Relaxed structures: Fd-3m ZnAl2S4(110) on F-43m GaAs(110)

1 cell of ZnAl2S4(110) on 3 of GaAs(110), with [1-10] along [1-1-2]; the film is strained by −2.0% and −2.0% in the plane and +1.5% along its normal. The learned potential PET-MAD placed the film on the substrate, for up to three pairs of terminations. DFT then relaxed up to 6 Å on each side of the interface, with the rest of the substrate held and the rest of the film rigid, and the same atoms of each slab alone.

The interface (24 Al, 36 As, 36 Ga, 48 S and 12 Zn atoms), relaxed in r2SCAN+rVV10:
156
Lattice="3.9949 5.6497 0 -7.9899 5.6497 0 0 0 60.48" pbc="T T F"
As -0.008 1.229 7.306
As -4.003 6.878 7.306
As -0.008 6.878 7.306
Ga -2.005 2.421 7.975
Ga -6 8.071 7.975
Ga -2.005 8.071 7.975
Ga -0.001 0.015 9.46
Ga -3.996 5.665 9.46
Ga -0.001 5.665 9.46
As -5.995 4.246 9.559
As -2 4.246 9.559
As 1.995 4.246 9.559
As -0.001 1.387 11.525
As -3.996 7.037 11.525
As -0.001 7.037 11.525
Ga -1.998 2.811 11.557
Ga -5.993 8.46 11.557
Ga -1.998 8.46 11.557
Ga 0 0 13.539
As -5.992 4.237 13.539
As -1.998 4.237 13.539
As 1.998 4.237 13.539
Ga -3.995 5.65 13.539
Ga 0 5.65 13.539
As 0 1.412 15.536
Ga -1.998 2.825 15.536
Ga 1.998 2.825 15.536
As -3.995 7.062 15.536
As 0 7.062 15.536
Ga -1.998 8.475 15.536
Ga 0 0 17.534
As -5.992 4.237 17.534
As -1.998 4.237 17.534
As 1.998 4.237 17.534
Ga -3.995 5.65 17.534
Ga 0 5.65 17.534
As 0 1.412 19.531
Ga -1.998 2.825 19.531
Ga 1.998 2.825 19.531
As -3.995 7.062 19.531
As 0 7.062 19.531
Ga -1.998 8.475 19.531
Ga 0 0 21.529
As -5.992 4.237 21.529
As -1.998 4.237 21.529
As 1.998 4.237 21.529
Ga -3.995 5.65 21.529
Ga 0 5.65 21.529
As 0 1.412 23.526
Ga -1.998 2.825 23.526
Ga 1.998 2.825 23.526
As -3.995 7.062 23.526
As 0 7.062 23.526
Ga -1.998 8.475 23.526
Ga -0.02 0.017 25.55
As -5.998 4.241 25.5
As -2.001 4.223 25.543
As 1.998 4.215 25.539
Ga -3.996 5.64 25.487
Ga 0.014 5.625 25.51
As -4.021 7.17 27.422
Ga -1.907 8.362 27.393
As 0.059 6.982 27.537
As -0.02 1.451 27.562
Ga -2.017 2.871 27.606
Ga 1.936 2.938 27.643
Ga -3.862 5.372 28.952
As -5.975 4.234 29.261
Ga 3.855 5.46 29.362
Ga -0.043 5.486 29.492
As 1.944 4.042 29.813
As -2.047 4.078 29.763
S -0.5 7.057 31.438
Al -1.358 9.217 31.49
S -7.44 5.754 31.646
S -4.324 5.109 32.824
Zn -2.234 6.145 32.866
S -0.738 3.032 32.991
S 1.466 5.248 33.09
Zn 1.312 7.489 33.074
S -2.768 8.49 33.132
Al 0.81 1.512 33.327
Al -4.519 10.003 33.261
S -5.668 8.329 34.601
Al -5.445 4.123 34.795
Al 0.358 4.175 34.809
S -7.424 5.521 34.902
S -3.639 2.674 35.039
S -1.538 5.544 35.023
S -0.559 2.867 36.647
Al -2.572 4.107 36.645
S -4.57 5.376 36.636
Zn -4.614 7.66 36.621
S -2.47 8.462 36.636
S 1.273 5.431 36.669
Al -0.609 6.944 36.676
Zn -0.629 0.606 36.76
S -3.64 2.738 38.309
S -1.526 5.483 38.308
Al -5.58 4.111 38.451
Al 0.413 4.111 38.453
S -7.518 5.482 38.593
S -5.638 8.388 38.595
Zn -2.609 2.015 40.243
S -0.453 2.768 40.243
S 1.392 5.381 40.243
S -4.712 5.451 40.243
Zn -2.557 6.208 40.244
Al -6.578 6.934 40.242
S -2.558 8.49 40.244
Al -4.581 9.76 40.244
S -7.519 5.483 41.892
S -5.638 8.388 41.892
Al -5.58 4.111 42.036
Al 0.413 4.111 42.034
S -3.64 2.738 42.178
S -1.525 5.482 42.177
Zn -0.56 0.558 43.827
S -0.561 2.841 43.827
Al -2.583 4.11 43.827
S -4.601 5.381 43.826
S 1.28 5.451 43.826
Al -0.586 6.934 43.826
Zn -4.607 7.665 43.826
S -2.45 8.418 43.826
S -3.64 2.738 45.476
S -1.526 5.483 45.475
Al -5.58 4.111 45.618
Al 0.413 4.111 45.619
S -7.518 5.482 45.76
S -5.638 8.388 45.762
Zn -2.679 6.294 47.281
S -0.469 2.729 47.37
S -4.731 5.414 47.443
S 1.423 5.405 47.369
Al -6.53 6.931 47.405
S -2.533 8.523 47.443
Al -4.56 9.717 47.404
Zn -2.679 2.062 47.459
S -7.464 5.443 49.029
Al 0.436 4.098 49.072
S -1.514 5.472 49.126
S -5.644 8.394 49.1
S -3.669 2.756 49.466
Al -5.581 4.11 49.457
Zn -0.772 0.71 50.497
Al -2.605 4.407 50.847
Al -0.88 6.854 50.849
S -0.703 2.866 50.861
S 1.212 5.581 50.867
S -4.586 5.411 51.125
S -2.478 8.395 51.132
Zn -4.729 7.747 51.342
Al 0.52 4.031 52.382
S -1.386 5.378 52.676
S -5.85 8.539 53.19

The strained slab of Fd-3m ZnAl2S4(110) alone (24 Al, 48 S and 12 Zn atoms), relaxed in r2SCAN+rVV10:
84
Lattice="3.9949 5.6497 0 -7.9899 5.6497 0 0 0 35.84" pbc="T T F"
S -0.28 7.891 6.983
S -3.496 10.869 7.077
Al -1.667 9.59 7.614
S -0.376 2.7 8.522
S 1.384 5.314 8.617
Zn -1.325 6.674 8.606
Zn -2.494 1.952 8.674
S -4.677 5.55 8.818
Al -6.768 6.717 8.852
Al -4.622 9.945 8.963
S -2.831 8.373 9.108
Al 0.359 4.069 10.339
S -5.736 8.352 10.322
S -1.499 5.473 10.538
S -3.625 2.748 10.645
Al -5.56 4.147 10.613
S -7.544 5.473 10.607
S -0.585 2.889 12.282
Al -2.598 4.097 12.333
S -4.574 5.407 12.347
S 1.253 5.413 12.288
Al -0.559 6.91 12.283
Zn -4.621 7.708 12.268
S -2.436 8.398 12.363
Zn -0.689 0.648 12.454
S -3.64 2.736 13.96
S -1.526 5.481 13.959
Al -5.58 4.109 14.101
Al 0.413 4.109 14.103
S -7.517 5.48 14.244
S -5.638 8.386 14.245
Zn -2.609 2.013 15.894
S -0.453 2.766 15.893
S -4.712 5.449 15.893
S 1.392 5.379 15.893
Zn -2.557 6.206 15.895
Al -6.578 6.932 15.893
S -2.558 8.488 15.895
Al -4.58 9.757 15.894
S -7.518 5.481 17.542
S -5.637 8.386 17.543
Al -5.579 4.109 17.687
Al 0.413 4.109 17.685
S -3.64 2.736 17.829
S -1.525 5.48 17.827
Zn -0.559 0.556 19.478
S -0.56 2.839 19.478
Al -2.583 4.108 19.477
S -4.601 5.379 19.477
S 1.28 5.449 19.477
Al -0.586 6.932 19.476
Zn -4.607 7.662 19.477
S -2.45 8.416 19.477
S -3.64 2.736 21.126
S -1.526 5.481 21.125
Al -5.58 4.109 21.268
Al 0.413 4.109 21.27
S -7.517 5.48 21.411
S -5.638 8.386 21.412
Zn -2.678 6.292 22.931
S -0.469 2.726 23.021
S 1.424 5.403 23.019
Zn -2.678 2.06 23.11
S -4.731 5.412 23.094
Al -6.53 6.928 23.055
S -2.533 8.521 23.094
Al -4.56 9.715 23.055
Al 0.436 4.096 24.723
S -7.463 5.441 24.68
S -1.514 5.47 24.776
S -5.644 8.392 24.751
S -3.669 2.754 25.117
Al -5.581 4.108 25.107
Zn -0.772 0.707 26.147
S -0.703 2.864 26.512
Al -2.605 4.405 26.497
S 1.213 5.579 26.518
Al -0.88 6.852 26.499
S -4.586 5.409 26.776
S -2.478 8.393 26.783
Zn -4.729 7.745 26.993
Al 0.52 4.029 28.033
S -1.386 5.376 28.326
S -5.85 8.537 28.84
